Relaxed crystal structures

PdGa15RhSn7O40 (P1), relaxed in r2SCANh:
{"group": "P1", "cell": {"a": 10.355, "b": 7.406, "c": 9.919, "alpha": 89.99, "beta": 90.05, "gamma": 90.13}, "sites": [["Rh", "1a", 0.0573, 0.8692, 0.8998], ["Ga", "1a", 0.9392, 0.1361, 0.1062], ["Ga", "1a", 0.4399, 0.1337, 0.3921], ["Ga", "1a", 0.5645, 0.8707, 0.6058], ["Ga", "1a", 0.5633, 0.63, 0.1113], ["Ga", "1a", 0.4389, 0.372, 0.8923], ["Ga", "1a", 0.9354, 0.3658, 0.6034], ["Ga", "1a", 0.0594, 0.6309, 0.3945], ["Ga", "1a", 0.4571, 0.8761, 0.8771], ["Ga", "1a", 0.5371, 0.1225, 0.1194], ["Ga", "1a", 0.0396, 0.1209, 0.3762], ["Ga", "1a", 0.9584, 0.8792, 0.6223], ["Ga", "1a", 0.953, 0.6198, 0.129], ["Ga", "1a", 0.0378, 0.3795, 0.8726], ["Ga", "1a", 0.5412, 0.3773, 0.6213], ["Ga", "1a", 0.4625, 0.6232, 0.3795], ["Sn", "1a", 0.2573, 0.8735, 0.5658], ["Sn", "1a", 0.7432, 0.1259, 0.4232], ["Sn", "1a", 0.2433, 0.127, 0.0668], ["Sn", "1a", 0.753, 0.8743, 0.9346], ["Pd", "1a", 0.7567, 0.6262, 0.4412], ["Sn", "1a", 0.2431, 0.3733, 0.5666], ["Sn", "1a", 0.7425, 0.3739, 0.9332], ["Sn", "1a", 0.2558, 0.624, 0.069], ["O", "1a", 0.229, 0.8744, -0.0001], ["O", "1a", 0.7774, 0.1244, 0.0031], ["O", "1a", 0.2799, 0.1253, 0.4959], ["O", "1a", 0.7151, 0.8773, 0.487], ["O", "1a", 0.7239, 0.6249, 0.0064], ["O", "1a", 0.277, 0.375, 0.9967], ["O", "1a", 0.7875, 0.3737, 0.4824], ["O", "1a", 0.2194, 0.6239, 0.4975], ["O", "1a", 0.6204, 0.8893, 0.7897], ["O", "1a", 0.3766, 0.1143, 0.2115], ["O", "1a", 0.88, 0.1062, 0.2845], ["O", "1a", 0.1219, 0.8892, 0.7065], ["O", "1a", 0.1182, 0.6127, 0.2114], ["O", "1a", 0.8752, 0.3845, 0.7871], ["O", "1a", 0.3783, 0.3886, 0.7105], ["O", "1a", 0.6232, 0.6097, 0.2978], ["O", "1a", 0.8921, 0.8601, 0.7978], ["O", "1a", 0.1026, 0.143, 0.2005], ["O", "1a", 0.5993, 0.1463, 0.2942], ["O", "1a", 0.3995, 0.857, 0.7], ["O", "1a", 0.3995, 0.6338, 0.2033], ["O", "1a", 0.6016, 0.3593, 0.7983], ["O", "1a", 0.0993, 0.3604, 0.698], ["O", "1a", 0.8965, 0.6443, 0.3077], ["O", "1a", 0.5844, 0.8908, 0.0601], ["O", "1a", 0.4167, 0.1083, 0.943], ["O", "1a", 0.9107, 0.1063, 0.556], ["O", "1a", 0.084, 0.8925, 0.4431], ["O", "1a", 0.0849, 0.6036, 0.9405], ["O", "1a", 0.9117, 0.3937, 0.0596], ["O", "1a", 0.4181, 0.3964, 0.4476], ["O", "1a", 0.5992, 0.607, 0.5633], ["O", "1a", 0.9333, 0.8567, 0.0591], ["O", "1a", 0.0645, 0.1463, 0.9445], ["O", "1a", 0.57, 0.1415, 0.5526], ["O", "1a", 0.4317, 0.8569, 0.4462], ["O", "1a", 0.4323, 0.6395, 0.9466], ["O", "1a", 0.568, 0.3611, 0.0545], ["O", "1a", 0.0686, 0.3576, 0.4442], ["O", "1a", 0.9205, 0.6407, 0.559]]}

Ga16Sn7RuO40 (P1), relaxed in r2SCANh:
{"group": "P1", "cell": {"a": 10.386, "b": 7.369, "c": 9.901, "alpha": 89.99, "beta": 90.06, "gamma": 89.98}, "sites": [["Ga", "1a", 0.0573, 0.8692, 0.8998], ["Ga", "1a", 0.9364, 0.1348, 0.1127], ["Ga", "1a", 0.4353, 0.1347, 0.3993], ["Ga", "1a", 0.5594, 0.8712, 0.6126], ["Ga", "1a", 0.5589, 0.6348, 0.117], ["Ga", "1a", 0.4357, 0.375, 0.9001], ["Ga", "1a", 0.9332, 0.3738, 0.6125], ["Ga", "1a", 0.0556, 0.6366, 0.4026], ["Ga", "1a", 0.4582, 0.8806, 0.8847], ["Ga", "1a", 0.5337, 0.1259, 0.1274], ["Ga", "1a", 0.0357, 0.1264, 0.3833], ["Ga", "1a", 0.9555, 0.8818, 0.6285], ["Ga", "1a", 0.9541, 0.6258, 0.1323], ["Ga", "1a", 0.0346, 0.3821, 0.8842], ["Ga", "1a", 0.5358, 0.3824, 0.6285], ["Ga", "1a", 0.4596, 0.6249, 0.3879], ["Sn", "1a", 0.2532, 0.8775, 0.576], ["Sn", "1a", 0.7394, 0.1309, 0.4335], ["Sn", "1a", 0.2394, 0.1299, 0.0737], ["Sn", "1a", 0.7535, 0.8768, 0.9395], ["Ru", "1a", 0.7538, 0.6311, 0.4397], ["Sn", "1a", 0.2389, 0.3769, 0.5753], ["Sn", "1a", 0.7393, 0.3776, 0.9395], ["Sn", "1a", 0.2529, 0.6299, 0.0769], ["O", "1a", 0.2188, 0.8784, 0.0045], ["O", "1a", 0.7746, 0.1283, 0.0088], ["O", "1a", 0.2748, 0.128, 0.5047], ["O", "1a", 0.7142, 0.8759, 0.4937], ["O", "1a", 0.7199, 0.6283, 0.0121], ["O", "1a", 0.275, 0.3794, 1.0054], ["O", "1a", 0.7809, 0.3834, 0.4913], ["O", "1a", 0.2168, 0.6288, 0.5057], ["O", "1a", 0.6196, 0.8901, 0.7949], ["O", "1a", 0.3731, 0.1153, 0.2181], ["O", "1a", 0.8758, 0.1136, 0.293], ["O", "1a", 0.1176, 0.8907, 0.7183], ["O", "1a", 0.1164, 0.6189, 0.2199], ["O", "1a", 0.873, 0.3909, 0.795], ["O", "1a", 0.3743, 0.3915, 0.7184], ["O", "1a", 0.6202, 0.6128, 0.3016], ["O", "1a", 0.8946, 0.8622, 0.8053], ["O", "1a", 0.0991, 0.1443, 0.2083], ["O", "1a", 0.596, 0.1467, 0.3028], ["O", "1a", 0.396, 0.8629, 0.7086], ["O", "1a", 0.3961, 0.6418, 0.211], ["O", "1a", 0.598, 0.3649, 0.805], ["O", "1a", 0.0966, 0.3631, 0.7082], ["O", "1a", 0.8928, 0.6473, 0.3106], ["O", "1a", 0.582, 0.8955, 0.0647], ["O", "1a", 0.4125, 0.1111, 0.9499], ["O", "1a", 0.9043, 0.1114, 0.5656], ["O", "1a", 0.0794, 0.8987, 0.4528], ["O", "1a", 0.0825, 0.6101, 0.9498], ["O", "1a", 0.9112, 0.3968, 0.0648], ["O", "1a", 0.4115, 0.396, 0.4524], ["O", "1a", 0.5866, 0.6112, 0.5643], ["O", "1a", 0.9286, 0.862, 0.0618], ["O", "1a", 0.0639, 0.1443, 0.9522], ["O", "1a", 0.5683, 0.145, 0.5608], ["O", "1a", 0.4286, 0.8629, 0.4534], ["O", "1a", 0.4286, 0.6446, 0.9539], ["O", "1a", 0.5645, 0.3643, 0.0616], ["O", "1a", 0.0643, 0.3618, 0.4528], ["O", "1a", 0.9237, 0.6435, 0.5623]]}

Ga15TiSn7IrO40 (P1), relaxed in r2SCANh:
{"group": "P1", "cell": {"a": 10.376, "b": 7.352, "c": 9.95, "alpha": 90.11, "beta": 90.1, "gamma": 90.18}, "sites": [["Ir", "1a", 0.0528, 0.8696, 0.9013], ["Ga", "1a", 0.933, 0.1275, 0.1085], ["Ga", "1a", 0.4394, 0.1312, 0.3918], ["Ga", "1a", 0.5616, 0.8694, 0.6086], ["Ga", "1a", 0.5639, 0.6359, 0.106], ["Ga", "1a", 0.4378, 0.3713, 0.891], ["Ga", "1a", 0.9381, 0.3687, 0.6064], ["Ga", "1a", 0.0616, 0.6319, 0.3928], ["Ga", "1a", 0.4628, 0.8791, 0.8824], ["Ga", "1a", 0.54, 0.1226, 0.1217], ["Ga", "1a", 0.0398, 0.1211, 0.376], ["Ga", "1a", 0.961, 0.8785, 0.6222], ["Ga", "1a", 0.9569, 0.6165, 0.1248], ["Ga", "1a", 0.0396, 0.3763, 0.8708], ["Ga", "1a", 0.5403, 0.3778, 0.6233], ["Ga", "1a", 0.4616, 0.6225, 0.3769], ["Sn", "1a", 0.2588, 0.8736, 0.5692], ["Sn", "1a", 0.743, 0.1254, 0.4334], ["Sn", "1a", 0.2423, 0.1287, 0.0682], ["Ti", "1a", 0.7536, 0.8737, 0.9224], ["Sn", "1a", 0.7568, 0.627, 0.4337], ["Sn", "1a", 0.244, 0.3735, 0.5648], ["Sn", "1a", 0.7428, 0.373, 0.9345], ["Sn", "1a", 0.2566, 0.6244, 0.0709], ["O", "1a", 0.225, 0.8739, -0.0002], ["O", "1a", 0.775, 0.1107, -0.0063], ["O", "1a", 0.2786, 0.1238, 0.4956], ["O", "1a", 0.7232, 0.8754, 0.5063], ["O", "1a", 0.7241, 0.6365, -0.0058], ["O", "1a", 0.274, 0.3768, 0.9943], ["O", "1a", 0.7765, 0.3754, 0.5032], ["O", "1a", 0.2239, 0.6251, 0.4957], ["O", "1a", 0.6282, 0.8881, 0.7915], ["O", "1a", 0.3779, 0.1178, 0.2104], ["O", "1a", 0.8767, 0.1095, 0.2905], ["O", "1a", 0.1221, 0.8907, 0.7076], ["O", "1a", 0.1209, 0.6064, 0.2117], ["O", "1a", 0.8768, 0.3845, 0.7889], ["O", "1a", 0.3777, 0.3872, 0.7093], ["O", "1a", 0.6234, 0.618, 0.2886], ["O", "1a", 0.8832, 0.8601, 0.7966], ["O", "1a", 0.0994, 0.1412, 0.1998], ["O", "1a", 0.602, 0.1358, 0.2983], ["O", "1a", 0.4014, 0.8626, 0.7047], ["O", "1a", 0.3999, 0.6388, 0.2015], ["O", "1a", 0.6012, 0.3613, 0.7994], ["O", "1a", 0.1022, 0.363, 0.6982], ["O", "1a", 0.8982, 0.6397, 0.301], ["O", "1a", 0.5793, 0.8932, 0.0533], ["O", "1a", 0.4138, 0.1121, 0.942], ["O", "1a", 0.9144, 0.108, 0.5583], ["O", "1a", 0.0853, 0.8924, 0.4422], ["O", "1a", 0.076, 0.6003, 0.9471], ["O", "1a", 0.9015, 0.3867, 0.0662], ["O", "1a", 0.4164, 0.3924, 0.4416], ["O", "1a", 0.5855, 0.608, 0.5583], ["O", "1a", 0.9341, 0.8585, 0.0636], ["O", "1a", 0.0639, 0.1468, 0.9451], ["O", "1a", 0.5684, 0.1402, 0.5551], ["O", "1a", 0.4328, 0.8592, 0.4469], ["O", "1a", 0.432, 0.6377, 0.9452], ["O", "1a", 0.5726, 0.3615, 0.0563], ["O", "1a", 0.068, 0.3587, 0.4445], ["O", "1a", 0.9321, 0.6401, 0.5561]]}
